Relaxed point defects in GaBeSiN3 (P21)

Each is one defect in a periodic cell, named by the atoms that it adds and removes. Nearby atoms may have rearranged, and its site needn't be the most stable one. Unless it was free, the lattice is the bulk crystal's, which may come from another functional.

One Ga vacancy (Be16Ga15N48Si16, charge -3), loosely relaxed in r2SCAN:
95
Lattice="0 9.6959 0 -4.4638 4.8479 -7.7482 -7.4422 4.8479 7.7464" pbc="T T T"
Ga -4.476 12.095 -6.871
N -4.493 14.031 -6.759
N -4.457 9.339 -6.732
Si -5.891 9.713 -5.954
N -5.972 11.477 -5.86
Si -5.916 14.637 -5.93
N -5.98 6.594 -5.808
N -2.943 4.187 -4.258
Si -2.996 7.236 -4.312
Be -5.913 7.25 -4.319
N -2.943 9.035 -4.268
N -5.973 9.115 -4.296
Be -5.95 12.118 -4.275
Si -2.973 12.111 -4.26
N -5.97 13.94 -4.291
Be -4.46 4.837 -3.471
Si -7.429 9.682 -3.502
Be -4.455 9.671 -3.483
N -7.479 11.465 -3.467
Si -7.427 14.538 -3.499
N -4.432 6.671 -3.416
N -4.432 11.529 -3.435
N -7.502 16.311 -3.436
N -1.483 4.2 -1.893
N -7.434 9.052 -1.887
N -1.46 9.051 -1.873
N -7.43 13.898 -1.886
Be -1.441 2.448 -1.829
N -4.465 4.194 -1.84
Be -7.454 7.304 -1.822
Si -4.456 7.305 -1.809
Be -1.459 7.298 -1.819
N -4.463 9.042 -1.846
Be -7.456 12.151 -1.816
Si -4.456 12.153 -1.803
N -5.93 6.801 -0.987
N -3.007 6.802 -0.961
N -5.932 11.646 -0.998
N -8.969 11.657 -0.996
N -3.008 11.65 -0.976
N -8.97 16.499 -0.977
Ga -2.947 4.869 -0.89
Ga -8.938 9.734 -0.913
Ga -5.957 9.721 -0.896
Ga -2.946 9.727 -0.897
Ga -8.936 14.564 -0.913
Ga -5.958 14.568 -0.891
Ga -2.855 2.443 0.913
Ga -8.951 7.302 0.898
Ga -5.947 7.3 0.895
Ga -2.965 7.314 0.91
N -8.884 9.218 0.95
Ga -9.087 12.137 0.904
Ga -5.949 12.141 0.893
N -2.934 4.384 0.979
N -5.975 9.228 0.989
N -2.94 9.231 0.971
N -8.899 14.076 0.957
N -5.973 14.071 0.99
Be -4.444 4.874 1.809
N -7.438 6.611 1.838
Be -4.439 9.75 1.807
Be -10.457 9.77 1.817
Si -7.452 9.751 1.798
N -7.457 11.48 1.824
Be -10.47 14.562 1.804
Si -7.451 14.567 1.798
N -4.467 6.627 1.87
N -10.412 11.406 1.925
N -4.464 11.49 1.87
N -10.419 16.342 1.887
N -7.478 9.114 3.427
N -7.473 13.952 3.432
N -4.421 4.194 3.467
Be -7.446 7.246 3.468
Si -4.453 7.26 3.479
N -4.414 9.045 3.456
Be -7.47 12.101 3.459
Si -4.458 12.103 3.482
N -8.975 16.301 4.246
Be -5.958 4.837 4.274
N -5.906 6.683 4.259
Si -8.938 9.701 4.262
Be -5.957 9.688 4.27
N -8.962 11.476 4.301
N -5.93 11.537 4.291
Si -8.938 14.521 4.261
N -5.972 4.194 5.894
Si -5.996 7.295 5.917
N -5.947 9.042 5.856
Si -5.985 12.151 5.938
N -7.439 6.815 6.607
N -7.42 11.602 6.738
Ga -7.443 4.983 6.909
Ga -7.441 9.585 6.928

One Ga vacancy (Be16Ga15N48Si16, charge -2, atomic moments summing to 0.7 μB), loosely relaxed in r2SCAN:
95
Lattice="0 9.6959 0 -4.4638 4.8479 -7.7482 -7.4422 4.8479 7.7464" pbc="T T T"
Ga -4.473 12.078 -6.886
N -4.481 14.023 -6.767
N -4.457 9.323 -6.731
Si -5.887 9.719 -5.95
N -5.966 11.479 -5.861
Si -5.895 14.59 -5.927
N -5.917 6.592 -5.8
N -2.948 4.189 -4.264
Be -5.904 7.271 -4.276
Si -3.021 7.262 -4.261
N -2.949 9.039 -4.268
N -5.97 9.113 -4.292
Be -5.949 12.11 -4.269
Si -2.976 12.107 -4.261
N -5.966 13.941 -4.288
Be -4.459 4.831 -3.458
Si -7.43 9.685 -3.499
Be -4.461 9.681 -3.473
N -7.478 11.467 -3.467
Si -7.43 14.533 -3.496
N -7.485 16.312 -3.457
N -4.445 6.678 -3.4
N -4.432 11.53 -3.431
N -1.486 4.202 -1.895
N -1.463 9.048 -1.879
N -7.433 9.052 -1.886
N -7.43 13.9 -1.884
Be -1.441 2.449 -1.829
N -4.464 4.197 -1.835
Be -7.449 7.307 -1.82
Si -4.461 7.312 -1.787
Be -1.464 7.301 -1.819
N -4.463 9.047 -1.836
Be -7.455 12.154 -1.816
Si -4.455 12.156 -1.799
N -5.933 6.803 -0.981
N -3.004 6.807 -0.958
N -5.931 11.649 -0.994
N -8.977 11.653 -0.998
N -2.999 11.651 -0.973
N -8.97 16.5 -0.985
Ga -2.945 4.874 -0.889
Ga -8.94 9.729 -0.92
Ga -5.961 9.727 -0.892
Ga -2.943 9.73 -0.898
Ga -8.94 14.566 -0.917
Ga -5.96 14.568 -0.887
Ga -2.839 2.455 0.898
Ga -8.952 7.302 0.892
Ga -5.95 7.304 0.9
Ga -2.964 7.315 0.915
Ga -9.087 12.149 0.877
Ga -5.947 12.141 0.892
N -2.925 4.383 0.981
N -8.899 9.228 0.955
N -5.976 9.237 0.993
N -2.924 9.244 0.98
N -8.907 14.074 0.959
N -5.975 14.069 0.993
Be -4.444 4.875 1.81
N -7.444 6.613 1.834
Be -10.469 9.718 1.815
Si -7.456 9.747 1.798
Be -4.438 9.748 1.813
N -7.484 11.483 1.819
Be -10.47 14.568 1.801
Si -7.453 14.569 1.797
N -4.466 6.629 1.868
N -10.455 11.399 1.938
N -4.436 11.493 1.862
N -10.421 16.341 1.883
N -7.48 9.114 3.426
N -7.477 13.951 3.43
N -4.418 4.197 3.465
Be -7.448 7.244 3.464
Si -4.455 7.26 3.478
N -4.413 9.045 3.456
Be -7.467 12.11 3.453
Si -4.452 12.111 3.478
N -8.975 16.303 4.246
Be -5.958 4.839 4.269
N -5.909 6.682 4.256
Si -8.938 9.689 4.259
Be -5.958 9.686 4.267
N -8.979 11.471 4.265
N -5.927 11.537 4.277
Si -8.936 14.526 4.258
N -5.972 4.19 5.886
Si -6.002 7.294 5.911
N -5.948 9.04 5.854
Si -5.984 12.149 5.927
N -7.439 6.81 6.621
N -7.425 11.597 6.722
Ga -7.441 9.582 6.925
Ga -7.442 14.669 6.889

One Si vacancy (Be16Ga16N48Si15, charge -4), loosely relaxed in r2SCAN:
95
Lattice="0 9.6959 0 -4.4638 4.8479 -7.7482 -7.4422 4.8479 7.7464" pbc="T T T"
Ga -4.458 12.142 -6.851
Ga -4.394 7.291 -6.761
N -4.501 9.231 -6.768
N -4.532 14.039 -6.774
N -5.973 6.608 -5.908
Si -5.947 9.719 -5.942
N -5.963 11.456 -5.902
Si -5.958 14.576 -5.949
N -2.916 4.187 -4.268
N -5.997 9.104 -4.319
N -2.977 9.337 -4.297
Be -5.949 12.112 -4.284
N -6.02 13.917 -4.34
Be -5.903 7.2 -4.243
Si -2.948 12.101 -4.245
Be -4.469 4.907 -3.471
Si -7.434 9.675 -3.504
Be -4.385 9.661 -3.522
N -7.472 11.46 -3.476
Si -7.435 14.538 -3.503
N -7.515 16.304 -3.469
N -4.708 6.53 -3.355
N -4.462 11.578 -3.447
N -1.487 4.169 -1.877
Si -4.485 7.27 -1.905
Be -1.478 7.285 -1.92
N -4.475 9.025 -1.878
N -7.441 9.05 -1.893
N -1.469 9.051 -1.897
N -7.418 13.901 -1.894
Be -1.464 2.461 -1.837
N -4.473 4.177 -1.821
Be -7.435 7.298 -1.816
Be -7.437 12.152 -1.821
Si -4.474 12.154 -1.82
N -3.025 6.8 -0.99
N -5.934 11.627 -0.996
N -3.023 11.626 -0.984
N -8.927 11.682 -0.998
N -8.946 16.489 -0.978
Ga -2.96 4.883 -0.93
N -5.956 6.826 -0.929
Ga -5.945 9.691 -0.907
Ga -2.97 9.69 -0.943
Ga -8.919 9.762 -0.887
Ga -8.916 14.555 -0.898
Ga -5.947 14.607 -0.902
Ga -2.975 2.447 0.881
Ga -8.924 7.294 0.895
Ga -5.955 7.304 0.914
Ga -2.99 7.292 0.872
N -8.838 9.194 0.946
Ga -5.96 12.141 0.882
N -2.955 4.378 0.964
N -5.954 9.228 0.992
N -2.966 9.223 0.956
Ga -8.991 12.149 1.002
N -8.88 14.088 0.966
N -5.973 14.068 0.99
N -10.414 11.343 1.707
Be -4.468 4.876 1.813
Si -7.428 9.73 1.818
Be -4.464 9.731 1.809
Be -10.423 9.756 1.827
Si -7.441 14.573 1.825
N -7.432 6.61 1.87
N -4.471 6.621 1.891
N -7.414 11.459 1.852
N -4.472 11.479 1.876
Be -10.43 14.616 1.883
N -10.417 16.377 1.861
N -7.441 9.07 3.423
N -7.464 13.963 3.446
N -4.432 4.193 3.464
Be -7.457 7.271 3.49
Si -4.459 7.255 3.499
N -4.429 9.035 3.466
Be -7.496 12.059 3.52
Si -4.466 12.102 3.491
Si -8.992 14.526 4.218
Be -5.976 4.827 4.276
N -8.918 6.66 4.294
N -5.912 6.68 4.311
Be -5.973 9.685 4.269
Si -8.916 9.752 4.259
N -5.89 11.533 4.314
N -8.696 11.388 4.4
N -5.949 4.198 5.905
N -5.955 9.045 5.889
Si -5.954 12.15 5.944
Si -5.955 7.305 5.952
N -7.426 6.81 6.741
Ga -7.468 9.721 6.842
N -7.379 11.643 6.797
Ga -7.46 14.589 6.857

One Si vacancy (Be16Ga16N48Si15, charge -3, atomic moments summing to 0.7 μB), loosely relaxed in r2SCAN:
95
Lattice="0 9.6959 0 -4.4638 4.8479 -7.7482 -7.4422 4.8479 7.7464" pbc="T T T"
Ga -4.461 12.149 -6.856
Ga -4.448 7.318 -6.768
N -4.498 9.233 -6.764
N -4.511 14.062 -6.765
N -5.973 6.606 -5.903
Si -5.953 9.726 -5.938
N -5.961 11.462 -5.906
Si -5.962 14.57 -5.944
N -2.918 4.186 -4.259
N -5.998 9.104 -4.321
N -2.976 9.328 -4.316
Be -5.948 12.113 -4.28
N -6.02 13.915 -4.336
Be -5.913 7.199 -4.237
Si -2.954 12.092 -4.239
Be -4.475 4.909 -3.464
Be -4.379 9.646 -3.529
Si -7.434 9.673 -3.504
N -7.48 11.458 -3.467
Si -7.438 14.534 -3.502
N -7.518 16.301 -3.465
N -4.691 6.536 -3.384
N -4.46 11.573 -3.447
N -1.478 4.171 -1.876
Si -4.482 7.263 -1.919
Be -1.503 7.291 -1.936
N -7.439 9.049 -1.892
N -4.475 9.019 -1.883
N -1.475 9.05 -1.903
N -7.423 13.899 -1.89
Be -1.468 2.461 -1.829
N -4.472 4.175 -1.822
Be -7.432 7.297 -1.817
Be -7.434 12.154 -1.814
Si -4.472 12.152 -1.821
N -3.023 6.802 -0.999
N -5.934 11.632 -0.994
N -3.019 11.628 -0.98
N -8.939 11.673 -0.964
N -8.951 16.501 -0.975
Ga -2.961 4.886 -0.933
N -5.95 6.826 -0.942
Ga -8.917 9.745 -0.897
Ga -5.942 9.696 -0.912
Ga -2.976 9.692 -0.944
Ga -8.915 14.57 -0.901
Ga -5.946 14.606 -0.903
Ga -2.984 2.45 0.885
Ga -8.924 7.301 0.898
Ga -5.95 7.3 0.905
Ga -2.993 7.293 0.867
Ga -5.944 12.145 0.883
N -2.953 4.381 0.96
N -8.858 9.215 0.957
N -5.959 9.228 0.988
N -2.962 9.225 0.954
Ga -8.924 12.171 0.976
N -8.881 14.088 0.966
N -5.972 14.071 0.988
N -10.402 11.335 1.7
Be -4.467 4.878 1.815
Si -7.423 9.726 1.822
Be -4.465 9.727 1.809
Si -7.434 14.577 1.827
N -7.433 6.613 1.866
N -4.471 6.622 1.893
Be -10.419 9.705 1.874
N -7.407 11.459 1.854
N -4.471 11.474 1.879
Be -10.429 14.627 1.882
N -10.418 16.386 1.86
N -7.442 9.064 3.426
N -7.464 13.963 3.445
N -4.431 4.192 3.464
Be -7.456 7.266 3.492
Si -4.463 7.255 3.501
N -4.432 9.034 3.468
Be -7.485 12.066 3.515
Si -4.466 12.102 3.493
Si -8.996 14.524 4.211
Be -5.975 4.824 4.275
N -8.916 6.659 4.301
N -5.914 6.677 4.323
Si -8.908 9.738 4.258
Be -5.966 9.679 4.27
N -5.894 11.525 4.31
N -8.723 11.392 4.358
N -5.951 4.194 5.903
N -5.956 9.042 5.897
Si -5.957 12.148 5.935
Si -5.954 7.304 5.96
N -7.412 6.804 6.782
Ga -7.465 9.73 6.845
N -7.389 11.65 6.787
Ga -7.463 14.574 6.848

One interstitial N atom (Be16Ga16N49Si16, charge +1, atomic moments summing to 1.5 μB), loosely relaxed in r2SCAN:
97
Lattice="0 9.6959 0 -4.4638 4.8479 -7.7482 -7.4422 4.8479 7.7464" pbc="T T T"
Ga -4.45 7.307 -6.858
Ga -4.464 12.162 -6.881
N -4.435 9.243 -6.753
N -4.479 14.074 -6.77
Si -5.94 14.575 -5.95
N -5.935 6.617 -5.893
Si -5.929 9.732 -5.941
N -5.929 11.463 -5.904
N -2.926 4.189 -4.279
Be -5.995 7.218 -4.269
N -6.028 9.091 -4.309
Be -5.952 12.097 -4.291
Si -2.944 12.105 -4.274
N -5.982 13.92 -4.33
Si -3.075 6.932 -4.222
N -3.434 8.668 -4.102
Si -7.465 9.683 -3.497
N -7.465 11.461 -3.475
Si -7.433 14.519 -3.514
N -7.482 16.301 -3.48
Be -4.513 4.751 -3.448
N -4.527 6.522 -3.386
Be -4.684 9.671 -3.38
N -4.403 11.488 -3.45
N -1.46 4.209 -1.869
Be -1.484 7.31 -1.85
N -7.435 9.046 -1.891
N -1.459 9.077 -1.942
N -7.405 13.884 -1.913
Be -1.455 2.492 -1.797
N -4.452 4.156 -1.846
Be -7.439 7.303 -1.83
Si -4.495 7.266 -1.79
N -4.499 9.01 -1.825
Be -7.42 12.15 -1.83
Si -4.446 12.127 -1.808
N -5.949 6.779 -0.975
N -3.004 6.808 -0.988
N -5.917 11.627 -1
N -2.98 11.638 -0.983
N -8.947 11.667 -0.972
Ga -8.883 14.584 -0.963
N -8.952 16.508 -0.996
Ga -2.958 4.873 -0.908
Ga -8.913 9.744 -0.911
Ga -5.981 9.711 -0.868
Ga -2.963 9.716 -0.93
Ga -5.943 14.549 -0.907
Ga -2.973 2.446 0.892
Ga -8.886 7.336 0.862
Ga -5.925 7.3 0.892
Ga -2.972 7.298 0.895
N -2.928 9.227 0.947
Ga -5.93 12.145 0.879
Ga -8.929 12.158 0.904
N -8.834 14.095 0.906
N -2.913 4.375 0.96
N -8.874 9.249 0.961
N -5.966 9.225 0.999
N -5.933 14.069 0.969
Be -10.319 14.724 1.573
Be -4.44 4.878 1.805
N -7.419 6.632 1.85
Be -10.401 9.689 1.782
Be -4.456 9.73 1.807
Si -7.422 9.751 1.809
Si -7.379 14.598 1.773
N -10.395 16.401 1.826
N -4.454 6.621 1.877
N -10.427 11.433 1.863
N -7.427 11.487 1.851
N -4.462 11.47 1.871
N -9.956 14.295 3.192
N -7.441 9.122 3.434
N -7.355 13.981 3.42
N -4.425 4.189 3.458
Be -7.384 7.32 3.455
Si -4.444 7.264 3.482
N -4.419 9.042 3.453
Be -7.419 12.106 3.461
Si -4.462 12.101 3.478
Be -5.875 4.842 4.26
N -8.875 6.728 4.291
N -5.901 6.693 4.3
Si -8.901 9.645 4.262
Be -5.935 9.69 4.261
N -8.984 11.431 4.27
N -5.925 11.535 4.295
Si -8.651 14.702 4.304
N -5.946 4.209 5.885
Si -5.936 7.32 5.932
N -5.944 9.055 5.881
Si -5.95 12.167 5.923
N -7.42 11.663 6.735
N -7.399 6.809 6.757
Ga -7.429 9.738 6.842
Ga -7.424 14.579 6.868

One interstitial N atom (Be16Ga16N49Si16, charge +3), loosely relaxed in r2SCAN:
97
Lattice="0 9.6959 0 -4.4638 4.8479 -7.7482 -7.4422 4.8479 7.7464" pbc="T T T"
Ga -4.55 7.302 -6.919
N -4.505 9.214 -6.786
Ga -4.486 12.137 -6.848
N -4.522 14.06 -6.78
Si -5.966 9.728 -5.952
N -5.982 6.614 -5.901
N -5.968 11.46 -5.9
Si -5.979 14.571 -5.946
Si -3.133 7.302 -4.357
N -3.009 4.112 -4.328
Be -5.988 7.265 -4.296
N -2.918 9.02 -4.302
N -5.983 9.094 -4.319
Si -3.05 12.042 -4.271
Be -5.979 12.099 -4.276
N -5.994 13.943 -4.318
Be -4.499 4.785 -3.489
N -7.446 6.619 -3.47
Si -7.43 9.697 -3.499
Be -4.516 9.688 -3.465
N -7.478 11.474 -3.47
Si -7.438 14.529 -3.498
N -4.425 6.654 -3.446
N -4.488 11.492 -3.433
N -4.483 4.182 -1.866
N -1.502 4.211 -1.915
N -7.433 9.045 -1.895
N -4.472 9.038 -1.867
N -1.481 9.041 -1.897
N -7.436 13.892 -1.892
Be -1.526 2.441 -1.829
Be -7.41 7.307 -1.82
Si -4.454 7.309 -1.818
Si -4.492 12.146 -1.809
Be -7.438 12.159 -1.833
Be -1.488 7.396 -1.594
N -5.908 6.787 -1.002
N -2.975 6.805 -1.002
N -8.97 11.64 -0.989
N -5.962 11.64 -0.959
N -3.026 11.653 -0.977
N -8.939 16.489 -0.958
Ga -2.988 4.87 -0.915
Ga -8.915 9.709 -0.92
Ga -5.966 9.711 -0.911
Ga -2.991 9.732 -0.901
Ga -8.911 14.571 -0.923
Ga -5.965 14.558 -0.904
Ga -9.094 12.193 0.801
Ga -3.017 2.453 0.891
Ga -8.986 7.248 0.899
Ga -5.934 7.286 0.862
Ga -2.997 7.301 0.905
N -8.972 9.174 0.944
Ga -5.949 12.15 0.896
N -2.964 4.379 0.956
N -6.011 9.234 0.978
N -2.978 9.229 0.964
N -8.89 14.064 0.982
N -5.995 14.053 1
Be -4.458 4.89 1.817
N -7.446 6.645 1.817
Si -7.508 9.496 1.776
Be -10.49 9.683 1.782
Be -4.483 9.73 1.829
N -10.49 11.461 1.828
Be -10.452 14.568 1.789
Si -7.43 14.628 1.786
N -4.484 6.631 1.877
N -4.516 11.476 1.905
N -10.465 16.272 1.869
N -7.607 11.294 1.971
N -7.979 11.739 3.165
N -7.474 9.007 3.426
N -4.42 4.217 3.463
Be -7.43 7.193 3.463
Si -4.447 7.281 3.48
N -4.438 9.06 3.464
Si -4.394 12.136 3.501
N -7.396 14.198 3.484
Be -6.95 12.722 3.817
N -8.937 11.252 3.942
Si -8.982 9.432 4.177
Be -5.868 4.99 4.301
N -5.901 6.717 4.303
Be -5.929 9.647 4.267
N -5.85 11.591 4.348
Si -8.954 14.572 4.266
N -9.018 16.32 4.271
N -5.964 4.206 5.88
Si -5.976 7.328 5.92
N -5.963 9.059 5.888
Si -5.914 12.169 5.999
N -7.445 6.806 6.716
N -7.426 11.658 6.734
Ga -7.465 9.727 6.827
Ga -7.449 14.583 6.852

One interstitial N atom (Be16Ga16N49Si16, charge -1), loosely relaxed in r2SCAN:
97
Lattice="0 9.6959 0 -4.4638 4.8479 -7.7482 -7.4422 4.8479 7.7464" pbc="T T T"
Ga -4.424 7.317 -6.825
Ga -4.461 12.127 -6.844
N -4.481 14.054 -6.758
N -4.624 9.217 -6.734
N -5.94 6.617 -5.886
Si -6.005 9.739 -5.908
N -5.96 11.475 -5.868
Si -5.932 14.583 -5.942
Be -5.949 7.254 -4.264
N -5.988 9.106 -4.278
Be -5.952 12.108 -4.259
N -5.961 13.951 -4.321
N -2.939 4.184 -4.243
Si -2.97 7.241 -4.241
N -2.946 9.028 -4.248
Si -2.973 12.106 -4.222
Be -4.461 4.83 -3.454
Si -7.436 9.678 -3.455
N -7.466 11.457 -3.458
Si -7.42 14.524 -3.517
N -7.466 16.307 -3.467
N -4.437 6.677 -3.421
Be -4.468 9.673 -3.446
N -4.438 11.525 -3.413
N -1.474 4.199 -1.859
N -7.419 9.037 -1.856
N -1.468 9.044 -1.88
N -7.412 13.879 -1.943
Be -1.474 2.46 -1.796
N -4.476 4.199 -1.834
Be -7.428 7.293 -1.803
Si -4.47 7.295 -1.79
Be -1.475 7.292 -1.806
N -4.472 9.035 -1.829
Be -7.44 12.153 -1.813
Si -4.471 12.164 -1.786
N -5.932 6.781 -0.972
N -3.003 6.803 -0.957
N -8.954 11.614 -1
N -5.931 11.653 -0.964
N -3.005 11.656 -0.956
Ga -8.952 14.557 -1.004
N -8.952 16.486 -0.972
Ga -2.968 4.869 -0.88
Ga -8.917 9.698 -0.883
Ga -5.955 9.73 -0.868
Ga -2.958 9.727 -0.907
Ga -5.996 14.538 -0.841
N -8.171 13.946 0.701
N -9.703 13.954 0.704
Ga -2.986 2.453 0.923
Ga -8.927 7.218 0.925
Ga -5.925 7.304 0.9
Ga -2.977 7.318 0.911
Ga -8.97 12.138 0.866
Ga -5.967 12.167 0.927
N -2.962 4.381 0.997
N -8.898 9.178 0.982
N -5.971 9.221 1.002
N -2.934 9.241 0.968
N -5.761 14.085 1.058
Be -4.383 4.887 1.842
Be -10.42 9.698 1.841
Si -7.448 9.713 1.815
Be -4.464 9.732 1.824
N -7.39 6.633 1.906
N -4.448 6.638 1.897
N -10.432 11.413 1.925
N -7.453 11.438 1.87
N -4.473 11.464 1.901
Be -10.611 14.59 1.86
Si -7.208 14.608 1.877
N -10.445 16.326 1.924
N -7.484 9.094 3.44
N -4.409 4.188 3.508
Be -7.428 7.271 3.499
Si -4.451 7.256 3.503
N -4.414 9.038 3.451
Be -7.443 12.089 3.476
Si -4.456 12.103 3.505
N -7.435 13.951 3.474
Be -5.969 9.668 4.23
Si -8.92 14.526 4.25
Be -5.923 4.827 4.313
N -5.911 6.658 4.305
Si -8.926 9.675 4.281
N -8.96 11.459 4.3
N -5.92 11.526 4.311
N -8.959 16.307 4.296
N -5.996 9.021 5.771
N -5.953 4.18 5.911
Si -5.95 7.304 5.93
Si -5.954 12.143 5.949
N -7.405 6.798 6.774
N -7.408 11.624 6.771
Ga -7.401 9.685 6.886
Ga -7.44 14.569 6.865

One interstitial N atom (Be16Ga16N49Si16, charge -3), loosely relaxed in r2SCAN:
97
Lattice="0 9.6959 0 -4.4638 4.8479 -7.7482 -7.4422 4.8479 7.7464" pbc="T T T"
Ga -4.439 7.292 -6.869
Ga -4.489 12.183 -6.876
N -4.488 14.103 -6.832
N -4.489 9.224 -6.737
Si -5.937 14.598 -6.013
N -5.951 6.632 -5.915
Si -5.943 9.727 -5.913
N -5.956 11.464 -5.897
N -5.964 13.95 -4.412
N -2.972 4.21 -4.256
Be -5.977 7.251 -4.268
N -6.017 9.105 -4.276
Be -5.962 12.109 -4.277
Si -3.078 7.263 -4.216
Si -3.007 12.12 -4.23
N -3.274 8.976 -4.033
Si -7.425 14.545 -3.633
N -7.478 11.453 -3.462
N -7.47 16.321 -3.497
Be -4.515 4.825 -3.45
N -4.518 6.617 -3.404
Be -4.583 9.636 -3.356
Si -7.447 9.68 -3.437
N -4.485 11.547 -3.417
N -7.389 13.86 -2.142
N -1.499 9.038 -1.995
Be -1.504 2.434 -1.86
N -1.501 4.205 -1.869
Be -1.514 7.325 -1.857
N -4.521 4.193 -1.823
Be -7.444 7.292 -1.786
Si -4.541 7.264 -1.773
N -7.447 9.052 -1.827
Be -7.451 12.192 -1.816
Si -4.503 12.166 -1.793
N -4.563 9.006 -1.746
Ga -8.829 14.547 -1.08
N -5.988 6.741 -0.955
N -3.044 6.795 -0.966
Ga -2.964 9.705 -0.998
N -3.027 11.647 -0.987
N -5.946 11.652 -0.96
N -8.974 16.472 -0.95
Ga -3.016 4.866 -0.886
N -9.004 11.658 -0.926
Ga -6.002 9.742 -0.805
Ga -8.935 9.758 -0.824
Ga -6.104 14.459 -0.767
N -7.781 13.828 0.24
Ga -3.01 2.447 0.893
Ga -5.947 7.257 0.919
Ga -2.985 7.324 0.896
N -2.937 9.249 0.913
Ga -5.983 12.25 0.921
N -2.895 4.371 0.986
Ga -8.942 7.22 0.957
N -8.906 9.193 1.019
N -6.003 9.205 1.034
Ga -8.892 12.418 1.035
N -5.673 14.12 1.165
Si -7.458 9.745 1.847
Be -4.508 9.739 1.795
Be -10.413 9.755 1.812
Si -7.395 14.511 1.816
Be -4.351 4.898 1.892
N -7.41 6.603 1.877
N -4.429 6.656 1.907
N -10.436 11.49 1.901
N -7.43 11.464 1.903
N -4.482 11.464 1.889
N -10.519 16.378 1.907
Be -10.6 14.612 2.061
N -9.08 14.177 2.152
N -4.451 9.056 3.402
N -4.38 4.183 3.532
Be -7.468 7.22 3.476
Si -4.457 7.274 3.504
N -7.494 9.113 3.475
Si -4.459 12.113 3.491
Be -7.378 12.154 3.494
N -7.225 13.918 3.551
Si -8.966 14.424 3.95
N -8.995 16.292 4.237
Be -5.892 4.802 4.309
N -5.909 6.697 4.315
Si -8.961 9.7 4.27
Be -5.965 9.682 4.269
N -9.024 11.472 4.289
N -5.896 11.502 4.333
N -5.921 4.18 5.948
Si -5.951 7.297 5.949
N -5.969 9.039 5.892
Si -5.95 12.15 5.954
N -7.445 6.806 6.73
N -7.435 11.646 6.747
Ga -7.489 14.565 6.743
Ga -7.452 9.721 6.869

One interstitial N atom (Be16Ga16N49Si16, charge +2, atomic moments summing to 0.7 μB), loosely relaxed in r2SCAN:
97
Lattice="0 9.6959 0 -4.4638 4.8479 -7.7482 -7.4422 4.8479 7.7464" pbc="T T T"
Ga -4.462 7.317 -6.855
Ga -4.483 12.173 -6.885
N -4.443 9.256 -6.755
N -4.478 14.081 -6.76
Si -5.945 9.741 -5.954
N -5.939 6.621 -5.894
N -5.938 11.468 -5.905
Si -5.949 14.578 -5.946
N -2.918 4.189 -4.281
Be -6.001 7.215 -4.276
N -6.015 9.106 -4.314
Be -5.975 12.114 -4.299
Si -2.958 12.117 -4.272
N -5.987 13.922 -4.325
Si -3.052 6.821 -4.201
N -3.368 8.641 -4.189
Si -7.471 9.687 -3.497
N -7.47 11.463 -3.474
N -4.416 11.496 -3.456
Si -7.439 14.522 -3.506
N -7.478 16.305 -3.478
Be -4.53 4.741 -3.44
N -4.519 6.511 -3.393
Be -4.763 9.76 -3.384
N -1.459 4.193 -1.867
N -7.425 9.046 -1.893
N -4.459 9.01 -1.909
N -1.446 9.071 -1.936
N -7.413 13.89 -1.896
Be -1.462 2.485 -1.781
N -4.456 4.158 -1.846
Be -7.435 7.303 -1.831
Si -4.48 7.257 -1.804
Be -1.472 7.3 -1.839
Si -4.446 12.133 -1.808
Be -7.424 12.152 -1.827
N -5.934 6.797 -0.983
N -2.996 6.813 -0.989
N -5.912 11.624 -1.006
N -2.981 11.64 -0.986
N -8.948 11.67 -0.963
N -8.948 16.505 -0.985
Ga -2.96 4.877 -0.913
Ga -8.903 9.746 -0.911
Ga -5.964 9.708 -0.886
Ga -2.952 9.72 -0.935
Ga -8.895 14.581 -0.945
Ga -5.943 14.562 -0.908
Ga -2.978 2.444 0.892
Ga -8.884 7.347 0.866
Ga -5.922 7.301 0.89
Ga -2.98 7.3 0.894
N -2.931 9.229 0.938
Ga -5.93 12.14 0.873
Ga -8.928 12.153 0.909
N -2.924 4.374 0.955
N -5.958 9.227 0.981
N -8.876 9.257 0.964
N -8.877 14.097 0.969
N -5.953 14.067 0.965
Be -10.378 14.777 1.529
Be -4.448 4.883 1.803
N -7.419 6.636 1.849
Be -10.401 9.673 1.78
Si -7.413 9.746 1.805
Be -4.455 9.734 1.805
Si -7.382 14.606 1.784
N -10.407 16.412 1.829
N -4.458 6.622 1.879
N -10.434 11.445 1.877
N -7.426 11.482 1.854
N -4.465 11.472 1.871
N -9.987 14.297 3.229
Be -7.366 7.316 3.445
N -7.431 9.106 3.431
N -7.352 13.97 3.423
N -4.425 4.189 3.455
Si -4.447 7.268 3.483
N -4.42 9.045 3.455
Be -7.397 12.087 3.461
Si -4.459 12.099 3.479
Be -5.856 4.838 4.268
N -8.893 6.702 4.287
N -5.902 6.687 4.304
Si -8.881 9.62 4.267
Be -5.924 9.686 4.265
N -8.965 11.406 4.283
N -5.921 11.529 4.296
Si -8.593 14.702 4.339
N -5.939 4.206 5.891
Si -5.937 7.319 5.935
N -5.944 9.053 5.889
Si -5.943 12.163 5.924
N -7.417 11.663 6.736
N -7.401 6.808 6.765
Ga -7.432 9.738 6.837
Ga -7.408 14.58 6.884
